Relaxed structures: P63/mmc NiSb(10-10) on P63/mmc Co(10-10)

1 cell of NiSb(10-10) on 2 of Co(10-10), with [1-210] along [0001]; the film is strained by +2.2% and −3.3% in the plane and +0.7% along its normal. The learned potential PET-MAD placed the film on the substrate, for up to three pairs of terminations. DFT then relaxed up to 6 Å on each side of the interface, with the rest of the substrate held and the rest of the film rigid, and the same atoms of each slab alone.

The interface (24 Co, 8 Ni and 8 Sb atoms), relaxed in r2SCAN+rVV10:
40
Lattice="0 4.0027 0 -4.9325 0 0 0 0 38.4" pbc="T T F"
Co -3.699 3.002 6.713
Co -1.233 3.002 6.713
Co -2.466 1.001 7.425
Co 0 1.001 7.425
Co -2.466 3.002 8.849
Co 0 3.002 8.849
Co -3.699 1.001 9.561
Co -1.233 1.001 9.561
Co -3.699 3.002 10.985
Co -1.233 3.002 10.985
Co -2.466 1.001 11.697
Co 0 1.001 11.697
Co -2.465 3.002 13.1
Co -0.001 3.002 13.1
Co -3.699 1.001 13.828
Co -1.233 1.001 13.839
Co -3.699 3.002 15.213
Co -1.232 3.002 15.233
Co -4.917 1.001 15.97
Co -2.482 1.001 15.97
Co -4.885 3.002 17.322
Co -2.512 3.002 17.323
Co -1.233 1.001 18.041
Co -3.699 1.001 18.199
Sb -1.231 3.002 19.608
Ni -4.914 1.001 20.547
Ni -2.481 1.001 20.547
Sb -3.697 3.002 21.669
Sb -1.231 1.001 22.825
Ni -2.459 3.002 23.943
Ni -0.003 3.002 23.943
Sb -3.697 1.001 25.07
Sb -1.231 3.002 26.226
Ni -2.458 1.001 27.342
Ni -0.004 0.999 27.341
Sb -3.697 3.002 28.412
Sb -1.23 1 29.711
Ni -4.913 3 30.638
Ni -2.482 3.002 30.635
Sb -3.696 1 31.778

The slab of P63/mmc Co(10-10) alone (24 Co atoms), relaxed in r2SCAN+rVV10:
24
Lattice="0 4.0027 0 -4.9325 0 0 0 0 25.6" pbc="T T F"
Co -3.699 3.002 7.104
Co -1.233 3.002 7.104
Co -2.466 1.001 7.816
Co 0 1.001 7.816
Co -2.466 3.002 9.24
Co 0 3.002 9.24
Co -3.699 1.001 9.952
Co -1.233 1.001 9.952
Co -3.699 3.002 11.376
Co -1.233 3.002 11.376
Co -2.466 1.001 12.088
Co 0 1.001 12.088
Co -2.466 3.002 13.504
Co 0 3.002 13.504
Co -3.7 1.001 14.222
Co -1.233 1.001 14.222
Co -3.7 3.002 15.647
Co -1.233 3.002 15.647
Co -2.466 1.001 16.365
Co 0 1.001 16.365
Co -2.466 3.002 17.788
Co 0 3.002 17.788
Co -3.699 1.001 18.41
Co -1.233 1.001 18.41

The strained slab of P63/mmc NiSb(10-10) alone (8 Ni and 8 Sb atoms), relaxed in r2SCAN+rVV10:
16
Lattice="0 4.0027 0 -4.9325 0 0 0 0 25.6" pbc="T T F"
Sb -1.232 3.004 6.645
Ni -2.444 1.002 7.797
Ni -0.019 1.002 7.797
Sb -3.698 3.004 8.722
Sb -1.231 1.002 10.035
Ni -4.927 3.004 11.099
Ni -2.469 3.004 11.099
Sb -3.698 1.003 12.222
Sb -1.232 3.003 13.377
Ni -2.459 1.002 14.493
Ni -0.005 1.001 14.492
Sb -3.698 3.003 15.563
Sb -1.23 1.001 16.862
Ni -4.914 3.002 17.789
Ni -2.483 3.004 17.786
Sb -3.696 1.001 18.929
